Relaxed surfaces of Fe2PdPt (P4/mmm)

Miller indices refer to the conventional cell with roughly a = 3.8 Å, c = 3.7 Å. A slab's termination, or an adsorbate's site, needn't be the most stable one. Unless it was free, the lattice is the bulk crystal's, which may come from another functional.

A (111) slab (10 Fe, 5 Pd and 5 Pt atoms, net moment 36.2 μB), relaxed in r2SCAN:
20
Lattice="5.3528 0 0 2.5754 4.6925 0 0 0 23.0704" pbc="T T F"
Fe 3.611 0.633 7.031
Fe 2.292 2.861 7.031
Pd 4.97 2.942 7.229
Pt 0.923 0.546 7.282
Pt 6.832 4.044 9.226
Pd 2.851 1.687 9.25
Fe 5.544 1.726 9.436
Fe 4.181 4.03 9.436
Pd 0.202 0.12 11.535
Fe 2.878 0.12 11.535
Fe 1.49 2.466 11.535
Pt 4.166 2.466 11.535
Fe 4.152 0.902 13.634
Fe 2.788 3.206 13.634
Pt 1.5 0.888 13.844
Pd 5.481 3.244 13.82
Pd 3.362 1.99 15.841
Pt 7.409 4.385 15.788
Fe 6.04 2.071 16.04
Fe 4.722 4.298 16.04

A (100) slab (6 Fe, 3 Pd and 3 Pt atoms, net moment 21.7 μB), relaxed in r2SCAN with the first 4 atoms held:
12
Lattice="3.7129 0 0 0 3.8558 0 0 0 23.9194" pbc="T T F"
Pd 0 0 10.996
Fe 1.856 1.928 10.996
Fe 1.856 0 12.924
Pt 0 1.928 12.924
Pd 0 0 7.11
Fe 1.856 1.928 7.312
Fe 1.856 0 9.038
Pt 0 1.928 9.065
Pd 0 0 14.85
Fe 1.856 1.928 14.875
Pt 0 1.928 16.732
Fe 1.856 0 16.783

A (212) slab (36 Fe, 18 Pd and 18 Pt atoms, net moment 129.7 μB), relaxed in r2SCAN:
72
Lattice="5.3528 0 0 -0.202 16.3243 0 0 0 25.6508" pbc="T T F"
Fe 3.908 1.303 7.227
Pt 1.129 1.254 7.356
Fe -0.159 15.343 7.834
Pd 2.503 15.383 7.762
Fe 2.664 7.228 7.945
Pd 5.234 7.291 7.855
Pt 1.36 5.054 8.434
Fe 4.102 5.054 8.509
Fe 1.265 13.19 8.489
Pt 3.881 13.156 8.451
Pd 2.78 2.816 8.925
Fe 0.085 2.865 9.041
Pd -0.004 10.925 8.999
Fe 2.722 10.95 9.133
Pt 4.199 0.532 9.608
Pt 1.453 8.727 9.584
Fe 1.552 0.483 9.728
Fe 4.117 8.677 9.7
Fe 0.083 6.437 10.289
Pd 2.765 6.426 10.348
Pd -0.018 14.575 10.314
Fe 2.648 14.584 10.278
Fe 1.423 4.135 10.865
Fe 4.039 12.268 10.879
Pt 4.104 4.131 10.981
Pt 1.355 12.298 10.97
Fe 2.853 1.856 11.487
Fe 0.094 10 11.514
Pd 0.18 1.881 11.561
Pd 2.767 10.043 11.598
Fe 1.411 7.844 12.132
Fe 4.005 15.975 12.144
Pt 1.338 15.943 12.232
Pt 4.115 7.782 12.263
Pd 0.202 5.533 12.825
Fe 2.878 5.533 12.825
Fe 0.101 13.695 12.825
Pd 2.777 13.695 12.825
Pt 1.642 3.284 13.387
Pt 4.217 11.447 13.419
Fe 4.345 3.222 13.519
Fe 1.549 11.415 13.507
Pd 2.989 1.023 14.053
Fe 0.31 1.066 14.137
Pd 0.224 9.185 14.09
Fe 2.903 9.21 14.164
Pt 1.653 6.936 14.67
Pt 4.2 15.093 14.681
Fe 4.334 6.931 14.786
Fe 1.516 15.122 14.772
Pd 2.991 4.64 15.303
Pd 0.22 12.815 15.336
Fe 0.321 4.629 15.362
Fe 2.907 12.807 15.373
Fe 4.205 10.583 15.923
Fe 1.64 2.389 15.951
Pt 1.558 10.534 16.043
Pt 4.304 2.339 16.067
Fe 3.035 0.116 16.518
Fe 0.319 8.202 16.61
Pd 0.408 0.141 16.652
Pd 2.977 8.25 16.726
Fe 1.655 6.012 17.141
Pt 4.397 6.013 17.217
Pt 1.674 14.234 17.2
Fe 4.289 14.201 17.162
Fe 3.093 3.838 17.705
Pd 0.523 3.776 17.796
Fe 0.361 12.048 17.816
Pd 3.052 12.007 17.889
Pt 4.628 9.812 18.295
Fe 1.849 9.763 18.424

A (101) slab (8 Fe, 4 Pd and 4 Pt atoms, net moment 28.8 μB), relaxed in r2SCAN with the first 8 atoms held:
16
Lattice="3.8558 0 0 0 5.3528 0 0 0 23.6408" pbc="T T F"
Fe 0 2.474 9.815
Pd 0 5.151 9.815
Fe 1.928 1.086 11.152
Pt 1.928 3.762 11.152
Pd 0 2.373 12.489
Fe 0 5.05 12.489
Pt 1.928 0.985 13.826
Fe 1.928 3.661 13.826
Pd 0 2.714 7.218
Fe 0 5.28 7.282
Pt 1.928 1.136 8.39
Fe 1.928 3.787 8.506
Fe 0 2.307 15.165
Pd 0 5.003 15.268
Fe 1.928 0.895 16.373
Pt 1.928 3.441 16.365
